Relaxed surfaces of Zr3Ni2Si3 (Pnma)

Miller indices refer to the conventional cell with roughly a = 19.0 Å, b = 3.8 Å, c = 7.1 Å. A slab's termination, or an adsorbate's site, needn't be the most stable one. Unless it was free, the lattice is the bulk crystal's, which may come from another functional.

A (101) slab (16 Ni, 24 Si and 24 Zr atoms), relaxed in r2SCAN:
64
Lattice="3.8405 0 0 0 20.7629 0 0 0 28.2412" pbc="T T F"
Zr 2.88 7.056 7.547
Si 0.96 5.242 7.778
Zr 0.96 17.871 8.033
Si 0.96 8.718 8.455
Si 2.88 12.965 8.715
Ni 2.88 18.943 9.24
Zr 2.88 4.383 9.505
Zr 0.96 14.681 9.462
Ni 0.96 6.704 9.611
Ni 2.88 8.902 9.627
Zr 0.96 11.299 9.566
Si 2.88 16.635 9.603
Zr 2.88 1.067 10.025
Si 0.96 19.967 9.978
Ni 0.96 17.566 10.566
Si 2.88 6.72 10.815
Si 0.96 2.958 10.885
Ni 2.88 12.814 11.088
Si 2.88 10.516 11.463
Zr 0.96 8.599 11.576
Ni 0.96 0.781 11.901
Zr 2.88 19.111 11.878
Si 0.96 13.746 11.976
Ni 2.88 2.783 12.134
Zr 2.88 15.764 12.333
Zr 0.96 5.384 12.399
Ni 0.96 11.393 12.447
Si 0.96 17.578 13.031
Si 2.88 0.701 13.26
Zr 2.88 12.868 13.79
Si 2.88 4.378 14.037
Zr 0.96 2.468 14.142
Zr 2.88 9.6 14.099
Si 0.96 7.69 14.204
Zr 0.96 19.963 14.452
Si 0.96 11.367 14.982
Si 2.88 15.253 15.21
Ni 2.88 0.675 15.794
Zr 2.88 6.683 15.842
Zr 0.96 17.067 15.909
Ni 0.96 9.285 16.108
Ni 2.88 11.287 16.34
Si 2.88 19.085 16.265
Zr 0.96 13.72 16.363
Zr 2.88 3.468 16.665
Si 0.96 1.551 16.778
Ni 0.96 20.017 17.153
Si 0.96 5.348 17.426
Si 2.88 9.11 17.356
Ni 2.88 15.265 17.675
Zr 0.96 11.001 18.217
Si 2.88 12.864 18.263
Ni 0.96 3.166 18.614
Ni 2.88 5.364 18.63
Si 0.96 16.196 18.639
Zr 2.88 0.769 18.675
Zr 0.96 7.685 18.736
Zr 2.88 18.15 18.779
Ni 0.96 13.887 19.002
Si 0.96 19.866 19.526
Si 2.88 3.35 19.786
Zr 2.88 14.96 20.209
Si 2.88 6.826 20.464
Zr 0.96 5.011 20.695

A (101) slab (16 Ni, 24 Si and 24 Zr atoms), relaxed in r2SCAN with the first 22 atoms held:
64
Lattice="3.8405 0 0 0 20.7629 0 0 0 27.7834" pbc="T T F"
Si 2.88 10.464 11.942
Zr 0.96 8.535 11.96
Zr 2.88 19.109 12.209
Ni 0.96 0.797 12.304
Si 0.96 13.76 12.286
Ni 2.88 2.814 12.505
Zr 0.96 5.373 12.705
Zr 2.88 15.77 12.7
Ni 0.96 11.393 12.893
Si 0.96 17.594 13.397
Si 2.88 0.694 13.629
Zr 2.88 12.866 14.155
Si 2.88 4.421 14.41
Zr 0.96 2.496 14.469
Zr 2.88 9.572 14.537
Si 0.96 7.647 14.596
Zr 0.96 19.965 14.851
Si 0.96 11.374 15.377
Si 2.88 15.237 15.609
Ni 2.88 0.675 16.113
Zr 2.88 6.695 16.301
Zr 0.96 17.061 16.306
Zr 2.88 10.514 7.644
Zr 0.96 0.044 7.765
Si 2.88 1.899 7.879
Zr 2.88 7.058 7.906
Si 0.96 5.219 8.033
Zr 0.96 17.759 8.318
Si 0.96 8.919 8.645
Si 2.88 12.864 8.991
Ni 2.88 18.99 9.418
Zr 2.88 4.261 9.675
Ni 0.96 6.862 9.816
Zr 0.96 14.671 9.778
Ni 2.88 8.898 10.008
Si 2.88 16.662 10.018
Zr 0.96 11.284 10.108
Zr 2.88 1.09 10.373
Si 0.96 19.918 10.375
Ni 0.96 17.544 10.925
Si 2.88 6.684 11.083
Si 0.96 3.001 11.277
Ni 2.88 12.791 11.436
Ni 0.96 9.227 16.563
Si 2.88 19.096 16.647
Ni 2.88 11.239 16.778
Zr 0.96 13.725 16.812
Zr 2.88 3.445 16.955
Si 0.96 1.527 17.147
Ni 0.96 19.996 17.565
Si 0.96 5.221 17.695
Si 2.88 9.048 17.869
Ni 2.88 15.251 18.193
Zr 0.96 10.958 18.63
Si 2.88 12.892 18.772
Si 0.96 16.165 18.914
Ni 0.96 3.164 18.979
Ni 2.88 5.567 18.984
Zr 2.88 0.856 19.11
Zr 0.96 7.453 19.063
Zr 2.88 18.147 19.143
Ni 0.96 13.906 19.291
Si 0.96 19.903 19.906
Si 2.88 3.599 19.978

A (201) slab (16 Ni, 24 Si and 24 Zr atoms), relaxed in r2SCAN with the first 26 atoms held:
64
Lattice="3.8405 0 0 0 24.113 0 0 0 27.7509" pbc="T T F"
Ni 2.88 11.875 11.679
Ni 2.88 16.062 11.932
Zr 0.96 2.825 11.954
Ni 0.96 9.881 12.042
Zr 2.88 19.252 12.32
Si 0.96 17.205 12.477
Si 0.96 21.197 12.487
Zr 2.88 7.366 12.556
Si 2.88 13.942 13.057
Zr 0.96 23.878 13.23
Si 2.88 10.045 13.299
Zr 0.96 12.094 13.606
Ni 0.96 15.097 13.714
Ni 2.88 1.529 14.037
Zr 2.88 4.532 14.145
Si 0.96 6.581 14.452
Zr 2.88 16.861 14.521
Si 0.96 2.684 14.694
Zr 0.96 9.26 15.195
Si 2.88 19.542 15.264
Si 2.88 23.534 15.274
Zr 0.96 21.487 15.431
Ni 2.88 6.745 15.709
Ni 0.96 0.564 15.819
Zr 2.88 13.801 15.797
Ni 0.96 4.751 16.072
Zr 0.96 20.175 7.595
Ni 2.88 21.544 8.465
Zr 2.88 0.569 8.574
Si 0.96 22.747 8.87
Si 0.96 2.472 8.99
Si 2.88 19.391 9.436
Si 2.88 15.576 9.616
Ni 2.88 3.175 9.831
Zr 0.96 17.444 9.82
Zr 0.96 5.285 9.865
Zr 2.88 9.687 10.058
Ni 0.96 20.536 10.102
Ni 0.96 0.452 10.402
Si 0.96 11.549 10.443
Si 0.96 7.914 10.668
Zr 0.96 14.249 10.967
Zr 2.88 22.36 10.959
Si 2.88 4.76 11.533
Si 2.88 0.885 11.606
Si 0.96 15.741 16.145
Si 0.96 11.866 16.218
Zr 2.88 2.377 16.783
Zr 0.96 18.379 16.791
Si 2.88 8.712 17.083
Si 2.88 5.077 17.308
Ni 2.88 16.174 17.349
Ni 2.88 20.203 17.649
Zr 0.96 6.939 17.693
Zr 2.88 11.341 17.886
Ni 0.96 13.451 17.92
Zr 2.88 23.295 17.931
Si 0.96 1.05 18.135
Si 0.96 21.348 18.315
Si 2.88 14.154 18.761
Si 2.88 17.992 18.881
Zr 0.96 16.057 19.177
Ni 0.96 19.195 19.286
Zr 2.88 20.564 20.156

A (301) slab (24 Ni, 36 Si and 36 Zr atoms), relaxed in r2SCAN:
96
Lattice="3.8405 0 0 0 28.8445 0 0 0 27.9573" pbc="T T F"
Zr 0.96 26.385 7.638
Si 0.96 23.489 7.729
Si 0.96 4.609 7.767
Zr 2.88 21.64 7.842
Zr 0.96 7.288 7.872
Zr 2.88 12.139 7.925
Si 0.96 14.11 7.965
Ni 2.88 24.578 8.133
Zr 2.88 2.737 8.232
Si 0.96 0.582 8.288
Zr 0.96 17.08 8.275
Ni 2.88 28.235 8.259
Ni 2.88 8.981 8.494
Si 0.96 19.777 8.512
Si 0.96 10.228 8.568
Ni 2.88 14.99 8.656
Ni 0.96 21.824 9.648
Si 2.88 26.359 9.597
Ni 0.96 12.367 9.709
Si 2.88 7.205 9.93
Si 2.88 16.906 10.037
Ni 0.96 27.586 10.043
Ni 0.96 8.393 10.315
Zr 0.96 24.526 10.368
Zr 0.96 5.253 10.488
Zr 2.88 19.69 10.522
Zr 2.88 0.594 10.555
Zr 2.88 10.35 10.721
Zr 0.96 15.074 10.743
Si 2.88 22.491 10.725
Si 2.88 3.34 10.83
Si 2.88 13.086 10.78
Zr 2.88 26.602 12.3
Si 0.96 28.593 12.284
Zr 0.96 2.497 12.516
Si 0.96 9.562 12.479
Zr 0.96 12.321 12.598
Si 0.96 19.312 12.562
Zr 2.88 7.628 12.705
Zr 2.88 17.235 12.68
Zr 0.96 22.08 12.752
Ni 2.88 4.449 12.959
Ni 2.88 14.208 13.061
Si 0.96 24.911 13.211
Si 0.96 5.661 13.263
Si 0.96 15.459 13.449
Ni 2.88 0.269 13.496
Ni 2.88 19.756 13.75
Ni 0.96 27.152 14.208
Si 2.88 2.605 14.508
Ni 0.96 17.795 14.461
Si 2.88 12.403 14.694
Si 2.88 21.997 14.746
Ni 0.96 3.856 14.896
Ni 0.96 13.615 14.998
Zr 2.88 24.828 15.205
Zr 0.96 0.829 15.277
Zr 0.96 10.436 15.252
Zr 2.88 5.743 15.359
Zr 2.88 15.567 15.441
Si 2.88 27.597 15.395
Si 2.88 8.502 15.478
Si 2.88 18.315 15.674
Zr 0.96 20.306 15.657
Si 0.96 14.724 17.128
Zr 2.88 2.99 17.214
Si 0.96 4.978 17.177
Zr 0.96 7.714 17.236
Si 0.96 24.417 17.233
Zr 0.96 17.47 17.402
Zr 0.96 27.218 17.435
Zr 2.88 12.811 17.469
Ni 2.88 9.671 17.642
Zr 2.88 22.383 17.589
Si 0.96 1.157 17.92
Ni 2.88 19.322 17.914
Si 0.96 10.859 18.028
Ni 2.88 5.697 18.248
Ni 2.88 25.085 18.309
Si 0.96 20.55 18.36
Ni 0.96 3.074 19.301
Si 2.88 7.836 19.39
Si 2.88 27.131 19.445
Ni 0.96 9.083 19.464
Zr 2.88 0.984 19.682
Zr 0.96 15.327 19.726
Si 2.88 17.482 19.67
Ni 0.96 18.674 19.698
Ni 0.96 22.331 19.824
Si 2.88 3.954 19.992
Zr 0.96 5.925 20.032
Zr 2.88 10.776 20.085
Zr 0.96 25.268 20.116
Si 2.88 13.455 20.191
Si 2.88 23.419 20.229
Zr 2.88 20.523 20.319

A (001) slab (16 Ni, 24 Si and 24 Zr atoms), relaxed in r2SCAN:
64
Lattice="3.8405 0 0 0 19.5189 0 0 0 31.4217" pbc="T T F"
Si 0.96 1.412 7.634
Zr 2.88 3.186 8.13
Zr 2.88 16.081 8.72
Zr 2.88 -0.002 8.946
Si 0.96 4.406 9.574
Si 0.96 17.768 9.795
Ni 0.96 2.08 9.861
Ni 0.96 15.485 10.218
Ni 2.88 4.339 10.72
Si 2.88 1.809 11.001
Ni 2.88 17.239 10.997
Si 2.88 8.376 11.263
Si 2.88 14.769 11.261
Zr 0.96 6.518 11.47
Zr 0.96 13.034 11.941
Zr 0.96 0.005 12.055
Zr 0.96 3.29 12.39
Zr 0.96 9.718 12.577
Zr 0.96 16.226 12.755
Si 2.88 5.133 12.989
Si 2.88 18.054 13.306
Ni 2.88 7.421 13.438
Si 2.88 11.541 13.382
Ni 2.88 13.938 13.602
Ni 0.96 5.62 14.208
Ni 0.96 12.138 14.514
Si 0.96 1.535 14.571
Si 0.96 7.995 14.599
Si 0.96 14.475 14.849
Zr 2.88 3.367 15.133
Zr 2.88 16.294 15.444
Zr 2.88 9.783 15.633
Zr 2.88 0.023 15.789
Zr 2.88 6.534 15.978
Zr 2.88 13.126 16.288
Si 0.96 4.715 16.573
Si 0.96 17.754 16.823
Ni 0.96 2.378 16.907
Si 0.96 11.294 16.851
Ni 0.96 15.379 17.214
Ni 2.88 4.179 17.82
Si 2.88 1.782 18.04
Ni 2.88 17.18 17.984
Si 2.88 8.295 18.116
Si 2.88 14.892 18.433
Zr 0.96 6.467 18.667
Zr 0.96 19.477 18.845
Zr 0.96 13.05 19.032
Zr 0.96 9.764 19.367
Zr 0.96 3.274 19.481
Zr 0.96 16.278 19.951
Si 2.88 5.01 20.161
Si 2.88 18.136 20.159
Ni 2.88 7.48 20.425
Si 2.88 11.568 20.421
Ni 2.88 14.098 20.702
Ni 0.96 5.725 21.203
Si 0.96 8.009 21.627
Ni 0.96 11.84 21.561
Si 0.96 14.165 21.847
Zr 2.88 9.758 22.475
Zr 2.88 6.322 22.701
Zr 2.88 12.945 23.291
Si 0.96 11.171 23.788

A (102) slab (32 Ni, 48 Si and 48 Zr atoms), relaxed in r2SCAN:
128
Lattice="3.8405 0 0 0 39.6744 0 0 0 28.7941" pbc="T T F"
Zr 0.96 27.5 7.66
Zr 0.96 30.623 7.847
Si 0.96 2.352 7.964
Zr 2.88 4.173 8.101
Ni 0.96 16.595 8.197
Ni 2.88 34.667 8.241
Si 2.88 32.387 8.265
Zr 2.88 7.689 8.46
Ni 2.88 18.246 8.745
Ni 2.88 28.696 8.716
Zr 0.96 24.219 8.806
Si 0.96 9.778 8.947
Si 0.96 35.572 8.91
Si 0.96 5.856 9.144
Si 2.88 15.817 9.059
Si 2.88 26.214 9.072
Ni 0.96 33.137 9.169
Zr 0.96 20.532 9.404
Zr 2.88 37.446 9.403
Zr 2.88 1.201 9.469
Si 2.88 22.454 9.556
Ni 0.96 3.665 9.989
Si 0.96 29.08 10.039
Zr 0.96 14.237 10.157
Ni 0.96 26.516 10.293
Si 2.88 9.594 10.38
Zr 0.96 17.504 10.422
Ni 2.88 5.554 10.509
Si 0.96 39.189 10.542
Zr 2.88 34.414 10.698
Si 2.88 19.376 10.821
Zr 2.88 31.062 10.779
Zr 0.96 7.768 11.11
Ni 0.96 36.842 11.125
Si 2.88 3.23 11.216
Si 0.96 22.699 11.186
Zr 2.88 24.615 11.42
Zr 0.96 11.217 11.454
Ni 2.88 15.467 11.637
Zr 2.88 27.87 11.612
Si 0.96 32.775 11.658
Ni 2.88 38.806 11.754
Si 2.88 13.11 11.901
Zr 0.96 4.821 12.438
Si 2.88 36.532 12.439
Zr 0.96 1.606 12.491
Ni 2.88 9.084 12.68
Si 0.96 26.181 12.65
Si 2.88 6.703 12.777
Si 0.96 16.206 12.783
Zr 2.88 21.395 12.751
Ni 0.96 13.837 12.898
Zr 2.88 18.131 13.186
Ni 0.96 23.762 13.274
Si 2.88 29.982 13.42
Zr 0.96 34.855 13.408
Zr 0.96 38.117 13.631
Si 0.96 9.817 13.729
Ni 0.96 7.406 13.901
Ni 2.88 25.968 13.906
Si 2.88 0.343 13.959
Si 0.96 19.902 14.278
Zr 0.96 31.709 14.33
Zr 2.88 15.134 14.429
Zr 0.96 28.329 14.365
Zr 2.88 11.754 14.464
Si 2.88 23.562 14.516
Si 0.96 3.446 14.835
Ni 0.96 17.496 14.888
Ni 2.88 36.058 14.893
Si 2.88 33.646 15.065
Zr 2.88 5.347 15.163
Zr 2.88 8.609 15.386
Si 0.96 13.482 15.374
Ni 2.88 19.701 15.52
Zr 0.96 25.333 15.608
Ni 2.88 29.626 15.896
Zr 0.96 22.069 16.043
Si 2.88 27.258 16.011
Si 0.96 36.76 16.017
Si 2.88 17.283 16.144
Ni 0.96 34.379 16.114
Zr 2.88 2.183 16.303
Si 0.96 6.932 16.355
Zr 2.88 38.642 16.356
Si 0.96 30.353 16.893
Ni 0.96 4.658 17.04
Si 2.88 10.689 17.136
Zr 0.96 15.594 17.182
Ni 0.96 27.997 17.157
Zr 2.88 32.247 17.34
Zr 0.96 18.849 17.374
Si 0.96 0.56 17.578
Si 2.88 20.765 17.608
Ni 2.88 6.621 17.669
Zr 2.88 35.696 17.684
Zr 0.96 12.402 18.015
Si 0.96 24.087 17.974
Zr 0.96 9.05 18.096
Si 2.88 4.275 18.253
Ni 0.96 37.909 18.285
Zr 2.88 25.96 18.372
Si 0.96 33.87 18.414
Ni 2.88 16.948 18.501
Zr 2.88 29.227 18.637
Ni 2.88 0.125 18.805
Si 2.88 14.384 18.755
Si 0.96 21.01 19.238
Zr 0.96 2.589 19.325
Zr 0.96 6.018 19.392
Zr 2.88 22.932 19.39
Ni 2.88 10.326 19.625
Si 2.88 37.608 19.65
Si 0.96 17.25 19.722
Si 0.96 27.647 19.735
Si 2.88 33.686 19.847
Si 2.88 7.892 19.884
Zr 2.88 19.245 19.988
Ni 0.96 25.218 20.049
Ni 0.96 14.767 20.078
Zr 0.96 35.775 20.334
Si 0.96 11.076 20.529
Ni 0.96 8.797 20.553
Ni 2.88 26.869 20.597
Zr 0.96 39.291 20.693
Si 2.88 1.438 20.83
Zr 2.88 12.841 20.947
Zr 2.88 15.964 21.134
